Relaxed structures from a DFT study of an O vacancy near the interface of HfO2/SiO2 on Si(110)

They can include metastable forms and reference structures, such as a clean host or a free molecule. Learned potentials proposed many of the starting structures, and made any amorphous part.

A periodic cell (H4Hf34O129Si122), relaxed in r2SCAN:
289
Lattice="10.8885 0 0 0 11.549 0 -0.6497 0.8591 35.8661" pbc="T T T"
Si 2.407 5.869 0.149
Si 6.72 7.987 0.242
Si 2.547 9.88 0.24
Si 6.767 3.973 0.33
Si 8.027 6.009 0.271
Si 1.183 7.925 0.307
Si 7.913 10.051 0.308
Si 1.229 0.245 0.528
Si 6.504 0.392 0.494
Si 8.113 2.06 0.479
Si 2.585 2.154 0.452
Si 1.108 3.961 0.519
Si 3.934 5.979 2.063
Si 5.313 7.925 2.168
Si 3.894 9.819 2.212
Si 9.332 9.869 2.248
Si 5.362 4.082 2.259
Si 9.34 5.996 2.267
Si 10.729 7.931 2.273
Si 5.193 0.223 2.381
Si 10.77 0.187 2.426
Si 9.438 2.114 2.391
Si 3.937 2.195 2.358
Si 10.699 4.072 2.43
Si 2.599 6.004 4.1
Si 6.647 0.204 4.23
Si 7.994 2.136 4.242
Si 6.667 4.089 4.216
Si 8.014 6.014 4.205
Si 1.197 7.91 4.2
Si 6.623 7.912 4.151
Si 2.576 9.813 4.19
Si 8.002 9.826 4.197
Si 1.252 0.204 4.285
Si 2.552 2.175 4.254
Si 1.214 4.106 4.292
Si 5.289 0.219 6.142
Si 10.732 0.213 6.149
Si 3.941 2.156 6.148
Si 5.295 4.082 6.128
Si 3.922 5.999 6.085
Si 9.369 6.009 6.136
Si 5.289 7.912 6.091
Si 10.752 7.914 6.146
Si 3.942 9.834 6.124
Si 9.368 9.831 6.135
Si 9.376 2.149 6.167
Si 10.733 4.088 6.211
Si 1.235 0.215 8.026
Si 8 6.008 8.045
Si 6.619 7.912 8.028
Si 6.642 0.226 8.064
Si 2.584 2.152 8.07
Si 8.013 2.152 8.101
Si 1.22 4.073 8.136
Si 6.648 4.074 8.058
Si 2.591 5.986 8.063
Si 1.239 7.926 8.063
Si 2.596 9.845 8.069
Si 7.986 9.831 8.061
Si 9.424 6.023 9.914
Si -0.18 11.751 9.871
Si 9.416 2.147 10.016
Si 3.905 2.161 10.022
Si 5.323 4.052 10.008
Si 3.929 5.956 10.031
Si -0.125 7.944 9.976
Si 5.261 7.911 9.958
Si 9.36 9.84 9.979
Si 3.923 9.852 10.04
Si 5.284 11.777 9.986
Si -0.151 4.098 10.071
Si 2.375 2.195 11.848
Si 6.869 4.046 11.815
Si 8.103 6.023 11.812
Si 6.713 7.903 11.792
Si 1.134 11.756 11.758
Si 1.257 7.898 11.889
Si 6.686 11.797 11.866
Si 8.129 2.083 11.994
Si 2.557 5.968 11.988
Si 8.049 9.847 11.953
Si 2.541 9.873 11.989
Si 1.038 4.097 12.131
Si 5.379 4.125 13.534
Si 5.17 0.475 13.62
Si 3.836 2.369 13.597
Si 5.396 8.032 13.697
Si -0.109 11.736 13.717
Si 4.077 6.035 13.805
Si 9.298 6.024 13.82
Si -0.052 7.808 13.807
Si 4.122 9.959 13.773
Si 9.509 9.712 13.86
Si 9.244 1.921 14.134
Si 10.461 4.018 14.168
O 1.263 11.876 14.683
H 5.883 0.77 14.866
H 8.301 6.242 14.907
O 6.377 8.34 14.981
O 3.282 2.806 15.126
O 5.632 3.976 15.206
O 0.866 7.825 15.21
O 3.504 5.502 15.293
O 8.771 9.358 15.303
O 8.267 1.497 15.425
O 3.894 9.76 15.406
O 0.277 4.26 15.671
Si 4.103 4.056 15.844
Si 7.287 9.254 15.949
O 6.849 10.814 16.099
Si 1.265 11.563 16.259
O 0.448 10.174 16.403
Si 7.627 0.596 16.64
Si 0.953 8.647 16.592
Si 3.47 9.956 16.932
O 0.491 1.176 17.009
O 2.704 11.389 16.966
Si -0.124 4.531 17.205
O 2.449 8.714 17.212
O 9.413 5.427 17.345
O 4.045 3.949 17.433
O 7.203 8.542 17.382
O 6.549 1.426 17.547
O -0.019 8.049 17.709
O 8.788 11.637 17.658
O 10.399 3.195 18.035
O 1.061 5.274 18.026
O 4.558 9.974 18.135
Si 0.459 1.955 18.402
O 7.059 5.917 18.635
Si 8.651 5.793 18.702
O 1.92 2.347 19.004
Si 6.541 1.815 19.131
O 8.995 7.365 19.166
Hf 6.867 7.959 19.205
Hf 3.653 3.759 19.348
Si 10.497 8.028 19.259
O 7.371 3.156 19.368
Hf 9.12 11.137 19.521
O -0.122 1.035 19.643
Si 1.239 5.56 19.638
O 4.79 7.928 19.668
Si 4.254 9.509 19.683
O 5.027 2.096 19.754
O 2.828 5.599 19.861
O 7.258 0.611 20.005
O 0.592 7.01 20.026
O 10.387 9.458 20.011
O 7.723 9.628 19.952
O 9 5.031 20.088
O 2.749 9.826 20.124
O 0.544 4.403 20.515
O 5.031 4.814 20.487
Hf 7.021 4.581 20.717
O 5.246 10.121 20.807
O 6.724 6.736 21.035
Hf 1.614 1.494 21.055
O 2.995 2.99 21.127
Hf 4.511 6.658 21.419
O 9.055 11.297 21.557
Hf 6.931 10.781 21.674
O 3.179 12.064 21.792
Hf 4.603 2.15 21.953
Hf 10.054 4.802 21.955
O 3.112 7.989 22.024
O 0.732 11.234 21.976
O 6.396 3.138 22.083
O 9.555 7.398 22.141
Hf 2.479 10.027 22.126
Hf 9.999 9.441 22.282
O 5.643 12.062 22.614
O 7.866 9.229 22.691
O 0.985 2.204 22.789
O 9.402 3.058 22.784
O 3.431 5.589 22.795
Hf 7.748 7.058 22.858
O 0.955 8.796 22.944
O 0.566 5.583 23.012
O 5.63 7.392 23.119
Hf 10.129 0.933 23.201
Hf 1.816 7.003 23.458
O 3.769 2.901 23.713
O 8.184 0.962 23.771
Hf 7.546 2.909 23.785
O 3.743 10.023 23.761
O 9.896 10.583 23.921
O 6.009 4.636 24.455
Hf 4.039 4.837 24.522
O 6.233 10.17 24.548
Hf 4.875 11.707 24.532
Hf 4.878 8.509 24.609
Hf 1.874 2.348 24.704
O 8.401 6.398 24.7
O 6.034 1.84 24.839
O 3.362 7.115 24.857
O 0.135 1.268 24.988
O 3.045 0.798 25.213
O 2.11 4.311 25.254
Hf 8.21 10.535 25.282
O 0.736 6.835 25.362
O 7.937 3.434 25.709
O 9.397 8.98 25.719
O 5.921 7.073 25.982
Hf 7.134 5.369 26.066
Hf 9.786 7.194 26.076
O 8.872 12.01 26.379
O 3.951 5.404 26.645
O 4.534 9.232 26.57
O 5.124 11.773 26.587
Hf 6.434 2.251 26.773
Hf 1.799 5.703 26.787
O 1.581 2.093 26.857
O 7.336 9.965 27.018
Hf -0.154 12.119 27.001
O 4.4 2.54 27.233
O 1.691 10.842 27.325
Hf 3.191 0.798 27.387
O 8.551 6.112 27.355
Hf 4.5 7.363 27.435
O 6.274 4.168 27.487
O 0.15 4.75 27.54
O 2.466 7.554 27.615
Hf 5.72 10.283 27.917
O -0.174 7.484 27.956
Hf 1.119 9.045 28.256
O -0.485 1.82 28.421
Hf 4.404 4.191 28.419
O 10.346 10.475 28.399
O 6.754 1.247 28.45
O 2.461 4.571 28.461
Hf 1.024 3.068 28.66
O 5.372 8.538 28.905
Hf 9.772 5.689 28.989
O 4.959 6.073 28.997
O 4.202 11.432 29.005
O 2.57 1.842 29.258
O 8.257 4.623 29.716
Si 9.566 10.621 29.826
O 8.045 11.162 29.826
Si 7.271 1.03 29.969
O 0.186 4.332 30.114
O 1.755 8.991 30.062
O 4.68 3.286 30.297
O 9.459 9.129 30.347
O 8.273 2.162 30.502
Hf 4.054 1.14 30.568
Hf 5.409 7.246 30.592
O 9.765 6.695 30.694
O -0.4 11.527 30.792
O 5.978 0.871 30.913
O 7.282 7.633 30.933
Si 8.16 3.695 31.026
Si 8.847 7.913 31.196
O 4.016 8.391 31.339
Si 2.422 8.48 31.466
O 0.472 2.307 31.645
Si 0.054 3.88 31.686
Si 5.203 4.043 31.691
O 4.9 5.605 31.665
O 6.793 3.842 31.865
O 1.82 7.027 31.861
Si -0.199 0.888 32.097
O 9.38 3.999 32.073
O 3.26 11.779 32.108
O 1.085 4.666 32.647
O 2.028 9.479 32.665
O 4.406 3.132 32.796
O 8.967 8.347 32.752
O 9.285 1.103 32.873
Si 1.293 6.208 33.142
Si 2.274 11.005 33.129
O 0.834 11.729 33.101
O -0.169 6.661 33.63
Si 9.585 7.7 34.075
Si 4.348 3.082 34.425
O 2.278 6.42 34.437
Si 8.972 1.165 34.456
O 2.756 10.946 34.688
O 8.145 2.503 34.874
O 2.805 3.09 34.906
O 5.113 4.431 34.931
O 8.445 6.888 34.883
H 5.161 8.811 34.921
O 8.197 11.343 34.871
O 5.032 1.712 34.977
O -0.63 8.858 34.986
O -0.497 1.29 35.184
H -0.489 4.645 35.247

A periodic cell (H4Hf34O129Si122, charge +1, net moment 1 μB), relaxed in r2SCAN:
289
Lattice="10.8885 0 0 0 11.549 0 -0.6497 0.8591 35.8661" pbc="T T T"
Si 2.405 5.852 0.171
Si 8.021 6.012 0.23
Si 6.702 7.978 0.246
Si 6.77 3.961 0.305
Si 1.187 7.909 0.325
Si 2.537 9.865 0.274
Si 7.908 10.033 0.311
Si 1.217 0.228 0.537
Si 6.503 0.374 0.498
Si 8.111 2.045 0.475
Si 2.576 2.134 0.455
Si 1.103 3.944 0.525
Si 3.933 5.962 2.073
Si 5.366 4.069 2.245
Si 9.331 5.98 2.241
Si 5.306 7.91 2.178
Si 3.895 9.806 2.227
Si 9.323 9.852 2.25
Si 10.718 7.914 2.276
Si 5.191 0.211 2.385
Si 10.752 0.175 2.426
Si 9.424 2.103 2.394
Si 3.936 2.183 2.354
Si 10.688 4.057 2.43
Si 2.592 5.987 4.106
Si 6.64 0.189 4.236
Si 7.984 2.122 4.246
Si 2.546 2.162 4.25
Si 6.659 4.074 4.211
Si 8.008 5.997 4.19
Si 1.19 7.893 4.201
Si 6.617 7.894 4.158
Si 2.567 9.798 4.195
Si 7.992 9.809 4.199
Si 1.244 0.191 4.277
Si 1.205 4.09 4.291
Si 5.279 0.203 6.146
Si 10.724 0.197 6.14
Si 3.933 2.141 6.147
Si 5.286 4.067 6.125
Si 3.913 5.982 6.091
Si 9.36 5.992 6.127
Si 5.28 7.894 6.099
Si 10.743 7.896 6.146
Si 3.934 9.816 6.127
Si 9.361 9.813 6.133
Si 9.369 2.134 6.167
Si 10.725 4.072 6.21
Si 1.228 0.197 8.012
Si 7.992 5.99 8.04
Si 6.61 7.893 8.038
Si 6.633 0.209 8.067
Si 2.574 2.137 8.069
Si 8.002 2.135 8.099
Si 1.209 4.056 8.136
Si 6.64 4.058 8.057
Si 2.581 5.968 8.07
Si 1.229 7.906 8.065
Si 2.586 9.826 8.069
Si 7.976 9.812 8.058
Si 10.695 11.731 9.848
Si 9.409 6.005 9.916
Si 3.897 2.145 10.02
Si 9.404 2.127 10.013
Si 5.316 4.034 10.009
Si 3.92 5.937 10.04
Si -0.135 7.924 9.978
Si 5.252 7.891 9.973
Si 3.916 9.832 10.038
Si 9.349 9.819 9.973
Si 5.273 11.76 9.988
Si -0.165 4.08 10.068
Si 1.132 11.733 11.72
Si 2.368 2.174 11.847
Si 6.858 4.024 11.822
Si 8.083 6.009 11.816
Si 6.69 7.887 11.823
Si 1.251 7.88 11.891
Si 8.027 9.829 11.941
Si 6.666 11.778 11.875
Si 8.12 2.061 11.993
Si 2.55 5.948 12.001
Si 2.54 9.851 11.986
Si 1.032 4.077 12.123
Si 5.369 4.088 13.546
Si 5.152 0.438 13.638
Si 3.82 2.334 13.608
Si 5.386 8 13.749
Si -0.116 11.701 13.667
Si 4.068 6 13.826
Si 9.288 6.009 13.816
Si -0.069 7.801 13.801
Si 9.481 9.697 13.835
Si 4.097 9.921 13.801
Si 9.247 1.897 14.126
Si 10.454 4.007 14.146
O 1.308 11.786 14.582
H 5.864 0.757 14.88
H 8.311 6.214 14.926
O 3.272 2.766 15.148
O 6.333 8.291 15.075
O 5.628 3.933 15.222
O 0.843 7.851 15.214
O 3.5 5.462 15.319
O 8.736 9.366 15.285
O 8.238 1.468 15.401
O 3.807 9.714 15.429
O 0.284 4.3 15.638
Si 4.1 4.015 15.855
Si 7.28 9.233 15.976
O 6.799 10.781 16.14
Si 1.272 11.571 16.167
O 0.407 10.222 16.389
Si 7.584 0.585 16.614
Si 0.89 8.689 16.584
O 0.504 1.271 16.791
Si 3.418 9.953 16.958
O 2.668 11.4 16.962
Si -0.002 4.6 17.182
O 2.359 8.747 17.283
O 7.291 8.539 17.44
O 4.053 3.908 17.455
O 9.52 5.438 17.478
O 6.534 1.432 17.552
O 8.758 11.626 17.619
O -0.151 8.119 17.666
O 1.222 5.439 17.858
O -0.297 3.263 18.048
O 4.54 9.989 18.134
Si 0.542 1.917 18.246
O 7.183 5.86 18.786
O 2.015 2.196 18.895
Si 8.779 5.733 18.857
Si 6.521 1.824 19.129
Si -0.346 8.089 19.247
O 9.096 7.306 19.334
Hf 6.987 7.954 19.257
O -0.058 0.911 19.41
O 7.359 3.165 19.386
Hf 3.649 3.761 19.359
Si 1.455 5.771 19.449
Hf 9.122 11.126 19.457
O 3.036 5.77 19.736
Si 4.358 9.638 19.727
O 5.019 2.107 19.784
O 4.94 8.059 19.787
O 0.789 7.174 19.922
O 7.287 0.647 20.003
O 10.421 9.516 19.986
O 7.767 9.618 20.048
O 0.835 4.531 20.247
O 9.104 4.911 20.24
O 2.848 9.96 20.187
O 5.049 4.79 20.538
Hf 1.633 1.312 20.829
Hf 7.019 4.549 20.754
O 5.322 10.333 20.815
O 2.919 2.929 21.082
O 6.816 6.693 21.137
Hf 4.529 6.68 21.411
O 9.133 11.396 21.493
Hf 10.449 4.293 21.766
Hf 6.99 10.98 21.752
O 0.409 2.369 21.929
O 0.769 11.205 21.912
O 3.114 0.576 22.016
Hf 4.502 2.183 22.024
O 3.1 7.984 21.999
O 6.355 3.153 22.138
O 9.561 7.62 22.166
Hf 2.508 10.032 22.187
Hf 10.081 9.567 22.282
O 5.566 0.569 22.697
O 0.554 5.504 22.848
O 3.43 5.594 22.774
O 7.896 9.425 22.84
Hf 7.79 7.284 22.876
O 9.208 3.062 22.971
O 0.986 8.821 22.986
Hf 10.03 1.046 23.079
O 5.639 7.486 23.124
Hf 1.77 6.973 23.39
O 8.019 0.826 23.587
O 3.694 2.961 23.771
O 3.709 9.998 23.845
Hf 7.399 2.828 23.865
O 9.989 10.728 23.919
O 5.951 4.599 24.48
Hf 4.004 4.962 24.574
O 8.339 6.354 24.638
O 6.189 10.145 24.609
Hf 4.851 11.654 24.599
O 0.287 1.5 24.706
Hf 4.857 8.497 24.664
O 3.317 7.102 24.803
O 5.982 1.789 24.932
Hf 2.014 2.382 24.952
Hf 8.218 10.537 25.148
O 3.072 0.753 25.349
O 2.112 4.381 25.334
O 0.705 6.769 25.279
O 9.294 8.888 25.483
O 7.852 3.405 25.766
O 5.862 7.045 25.997
Hf 9.759 7.151 25.984
Hf 7.104 5.357 26.061
O 9.011 12.043 26.168
O 4.583 9.25 26.642
O 3.891 5.483 26.72
O 5.14 11.783 26.69
O 1.584 2.064 26.931
Hf 6.337 2.286 26.851
Hf 1.736 5.765 26.862
O 7.419 10.082 26.979
Hf -0.123 12.126 26.976
O 4.321 2.563 27.285
O 8.537 6.115 27.312
O 1.703 10.828 27.374
Hf 3.227 0.74 27.52
O 6.196 4.227 27.511
Hf 4.512 7.403 27.522
O 0.118 4.71 27.568
O 2.474 7.615 27.64
O -0.131 7.441 27.838
Hf 5.837 10.301 27.971
Hf 1.09 9.044 28.28
O 10.304 10.513 28.336
O -0.502 1.797 28.397
O 6.772 1.326 28.502
Hf 4.351 4.238 28.47
O 2.401 4.558 28.496
Hf 0.998 3.044 28.761
O 5.505 8.534 28.942
Hf 9.735 5.665 28.968
O 4.889 6.103 29.091
O 4.269 11.429 29.099
O 2.555 1.804 29.331
O 8.235 4.615 29.729
Si 9.516 10.625 29.771
O 7.987 11.164 29.797
Si 7.278 1.065 30.018
O 0.153 4.345 30.134
O 1.696 8.972 30.089
O 9.396 9.105 30.205
O 4.661 3.319 30.319
O 8.318 2.166 30.536
O 9.791 6.713 30.634
Hf 4.074 1.161 30.661
Hf 5.42 7.251 30.672
O -0.456 11.503 30.763
O 6.004 0.924 30.981
O 7.304 7.597 31.013
Si 8.157 3.7 31.056
Si 8.873 7.921 31.169
O 3.991 8.409 31.313
Si 2.398 8.465 31.485
O 0.425 2.297 31.579
Si 0.036 3.881 31.708
Si 5.195 4.046 31.729
O 4.91 5.612 31.738
O 6.784 3.827 31.878
O 1.826 7 31.874
Si -0.227 0.871 32.069
O 9.369 4.026 32.102
O 3.286 11.748 32.151
O 1.091 4.641 32.655
O 9.096 8.414 32.69
O 2.015 9.46 32.685
O 4.393 3.088 32.79
O 9.274 1.085 32.867
O 0.836 11.726 33.041
Si 1.29 6.187 33.162
Si 2.263 10.988 33.15
O -0.184 6.633 33.619
Si 9.605 7.721 34.048
Si 4.338 3.048 34.433
O 2.272 6.407 34.449
Si 8.975 1.135 34.46
O 2.722 10.943 34.706
O 8.401 6.953 34.803
O 8.16 2.479 34.878
O 2.794 3.063 34.901
O 5.112 4.402 34.907
H 5.139 8.812 34.927
O 8.192 11.317 34.865
O 5.025 1.68 34.975
O -0.6 8.851 34.977
O -0.479 1.242 35.157
H -0.492 4.64 35.248

A periodic cell (H4Hf34O129Si122, charge +2), relaxed in HSE06:
289
Lattice="10.8885 0 0 0 11.549 0 -0.6497 0.8591 35.8661" pbc="T T T"
Si 2.407 5.841 0.213
Si 6.767 3.924 0.346
Si 8.02 5.964 0.295
Si 6.715 7.94 0.263
Si 2.558 9.831 0.286
Si 7.912 10 0.33
Si 1.18 7.887 0.354
Si 6.511 0.339 0.522
Si 8.113 2.013 0.515
Si 2.591 2.108 0.47
Si 1.12 3.92 0.543
Si 1.243 0.195 0.576
Si 3.938 5.937 2.098
Si 5.314 7.879 2.187
Si 3.902 9.77 2.243
Si 5.355 4.036 2.266
Si 9.338 5.95 2.281
Si 10.714 7.891 2.298
Si 9.33 9.829 2.264
Si 5.188 0.179 2.398
Si 3.935 2.149 2.375
Si 9.44 2.071 2.418
Si 10.696 4.028 2.442
Si 10.767 0.143 2.457
Si 2.59 5.96 4.115
Si 6.644 0.16 4.237
Si 6.661 4.044 4.219
Si 8.006 5.967 4.209
Si 1.191 7.865 4.213
Si 6.623 7.867 4.159
Si 2.567 9.768 4.203
Si 7.994 9.784 4.203
Si 1.249 0.159 4.308
Si 2.541 2.131 4.263
Si 7.985 2.093 4.253
Si 1.209 4.062 4.3
Si 5.276 0.175 6.135
Si 3.934 2.111 6.147
Si 5.282 4.038 6.123
Si 3.915 5.955 6.087
Si 9.36 5.962 6.131
Si 5.277 7.867 6.085
Si 10.736 7.869 6.147
Si 3.936 9.789 6.125
Si 9.36 9.786 6.133
Si 10.718 0.169 6.157
Si 9.367 2.105 6.169
Si 10.719 4.043 6.207
Si 6.634 4.029 8.048
Si 7.982 5.962 8.028
Si 6.607 7.868 8.012
Si 7.971 9.787 8.048
Si 1.224 11.72 8.024
Si 6.63 11.729 8.047
Si 2.568 2.108 8.06
Si 7.994 2.108 8.09
Si 1.209 4.027 8.121
Si 2.574 5.941 8.052
Si 1.227 7.88 8.054
Si 2.577 9.8 8.056
Si 9.411 5.978 9.885
Si 5.234 7.865 9.924
Si 10.694 11.709 9.862
Si 3.887 2.115 10.007
Si 9.404 2.104 9.991
Si 5.298 4.006 9.987
Si -0.17 4.053 10.041
Si 3.908 5.91 10.013
Si -0.141 7.898 9.959
Si 3.902 9.806 10.018
Si 9.351 9.795 9.957
Si 5.258 11.73 9.951
Si 6.689 7.854 11.744
Si 2.362 2.152 11.836
Si 6.845 4.002 11.783
Si 8.076 5.977 11.767
Si 1.113 11.718 11.752
Si 6.668 11.75 11.813
Si 8.096 2.037 11.946
Si 1.239 7.85 11.87
Si 8.017 9.798 11.908
Si 2.535 5.919 11.966
Si 2.508 9.83 11.957
Si 1.023 4.051 12.089
Si 5.372 4.089 13.516
Si 5.16 0.436 13.56
Si 3.831 2.335 13.578
Si 5.356 7.988 13.627
Si 4.104 9.927 13.706
Si -0.159 11.679 13.691
Si 4.056 5.985 13.775
Si 9.266 5.969 13.767
Si -0.095 7.757 13.767
Si 9.469 9.658 13.804
Si 9.203 1.877 14.069
Si 10.427 3.96 14.081
O 1.17 11.8 14.717
H 5.881 0.697 14.809
H 8.276 6.172 14.861
O 6.341 8.316 14.911
O 3.289 2.759 15.121
O 5.628 3.949 15.196
O 0.785 7.781 15.203
O 3.495 5.465 15.28
O 8.738 9.326 15.268
O 8.244 1.484 15.401
O 3.907 9.762 15.358
O 0.224 4.172 15.615
Si 4.098 4.021 15.807
Si 7.243 9.232 15.858
O 6.828 10.786 16.079
Si 1.204 11.491 16.279
O 0.394 10.104 16.491
Si 7.583 0.583 16.582
Si 0.944 8.585 16.571
Si 3.448 9.915 16.861
O 2.658 11.326 16.953
O 0.469 1.101 17.076
Si -0.203 4.465 17.117
O 2.46 8.65 17.132
O 9.331 5.37 17.23
O 7.108 8.511 17.298
O 4.026 3.91 17.415
O 6.481 1.383 17.505
O 8.728 11.656 17.653
O 0.087 7.935 17.766
O 10.349 3.161 18.014
O 0.968 5.225 17.961
O 4.49 9.918 18.119
Si 0.416 1.94 18.414
Si 8.537 5.786 18.538
O 6.948 5.917 18.553
O 1.864 2.365 19.044
O 8.895 7.362 19.019
Si 6.47 1.77 19.071
Hf 6.767 7.954 19.079
Si 10.404 7.969 19.228
O 7.253 3.142 19.302
Hf 3.634 3.711 19.297
Si 1.184 5.453 19.547
Hf 9.086 11.152 19.479
Si 4.14 9.479 19.647
O -0.156 1.044 19.686
O 4.715 7.91 19.684
O 4.974 2.036 19.752
O 2.755 5.566 19.801
O 7.632 9.623 19.833
O 8.908 5.042 19.926
O 7.226 0.605 19.968
O 10.302 9.383 20.008
O 0.335 6.809 20.078
O 2.649 9.778 20.149
O 4.991 4.815 20.407
O 0.497 4.356 20.504
Hf 6.974 4.541 20.643
O 5.116 10.137 20.758
O 6.657 6.662 21.037
Hf 1.553 1.572 21.093
O 2.992 2.977 21.157
Hf 4.458 6.624 21.389
Hf 6.856 10.697 21.522
O 8.96 11.22 21.541
Hf 10.115 5.455 21.656
O 3.095 12.057 21.802
Hf 4.578 2.073 21.951
O 9.477 7.377 22.021
O 0.656 11.19 22.046
O 6.292 3.18 22.062
O 3.077 7.989 22.053
Hf 9.914 9.435 22.233
Hf 2.476 10.017 22.151
O 8.234 4.956 22.477
O 7.755 9.1 22.52
O 5.711 12.003 22.635
O 3.427 5.595 22.826
O 0.949 2.167 22.897
O 0.612 5.648 22.95
Hf 7.589 7.102 22.863
O 0.885 8.803 22.962
O 5.574 7.426 23.118
O 8.942 2.157 23.182
Hf 10.276 0.761 23.352
Hf 1.837 7.038 23.503
O 3.838 2.874 23.757
Hf 7.444 3.224 23.789
O 3.839 10.05 23.768
O 9.521 10.512 23.904
O 6.025 4.806 24.443
Hf 4.022 4.847 24.555
Hf 5.068 11.676 24.613
Hf 4.877 8.515 24.677
O 6.371 10.09 24.707
O 6.332 1.788 24.776
Hf 1.98 2.272 24.782
O 8.339 6.748 24.767
O 3.378 7.133 24.876
O 0.367 0.975 25.059
O 3.243 0.786 25.296
O 2.133 4.254 25.281
O 0.738 6.744 25.378
O 7.945 3.622 25.708
Hf 8.283 10.291 25.68
O 5.883 7.144 26.054
O 9.838 9.117 26.053
Hf 7.141 5.503 26.15
Hf 9.869 7.226 26.157
O 8.942 11.979 26.302
O 4.508 9.271 26.632
O 3.927 5.41 26.666
O 5.374 11.821 26.664
Hf 6.501 2.336 26.791
O 1.641 2.044 26.909
Hf 1.779 5.636 26.857
Hf -0.047 12.04 27.086
O 4.471 2.561 27.216
O 7.414 9.751 27.344
O 8.607 6.136 27.375
O 1.764 10.846 27.421
Hf 3.29 0.815 27.46
O 6.248 4.274 27.466
Hf 4.441 7.349 27.506
O 0.165 4.653 27.6
O 2.442 7.53 27.609
O -0.089 7.369 28.013
Hf 5.679 10.206 28.014
Hf 1.12 9.026 28.304
O 6.962 1.646 28.522
O -0.421 1.769 28.456
Hf 4.429 4.179 28.48
O 2.484 4.524 28.493
O -0.496 10.459 28.488
Hf 1.045 3.039 28.768
O 5.258 8.519 28.989
O 4.326 11.464 29.045
Hf 9.794 5.665 29.066
O 4.907 6.071 29.051
O 2.669 1.837 29.286
O 8.102 11.301 29.738
O 8.267 4.622 29.777
Si 9.567 10.651 29.894
Si 7.377 1.168 30.006
O 1.779 8.938 30.078
O 0.219 4.364 30.165
O 4.724 3.305 30.343
O 9.314 9.179 30.392
Hf 4.135 1.169 30.67
O 8.38 2.209 30.678
O 9.725 6.753 30.684
Hf 5.359 7.219 30.698
O 6.06 0.922 30.892
O -0.377 11.504 30.872
O 7.228 7.616 30.994
Si 8.199 3.751 31.132
Si 8.788 7.929 31.25
O 4.003 8.399 31.43
Si 2.407 8.483 31.529
O 0.452 2.33 31.607
Si 0.085 3.91 31.748
O 4.858 5.583 31.738
Si 5.219 4.037 31.768
O 6.813 3.899 31.93
O 1.811 7.036 31.919
O 9.425 4.1 32.146
Si -0.17 0.91 32.151
O 3.355 11.742 32.154
O 1.147 4.662 32.682
O 1.971 9.532 32.651
O 4.434 3.052 32.808
O 8.955 8.323 32.797
O 9.327 1.093 32.933
O 0.938 11.843 33.118
Si 1.302 6.206 33.208
Si 2.317 11.019 33.176
O -0.183 6.62 33.635
Si 9.582 7.66 34.117
Si 8.979 1.113 34.515
Si 4.364 3.017 34.46
O 2.279 6.433 34.487
O 2.769 10.894 34.725
O 8.17 2.459 34.921
O 2.821 3.035 34.922
O 5.137 4.37 34.922
O 8.435 6.849 34.901
H 5.168 8.768 34.934
O 8.176 11.299 34.876
O 5.048 1.65 34.992
O -0.611 8.808 35.01
O -0.492 1.188 35.236
H -0.462 4.621 35.258
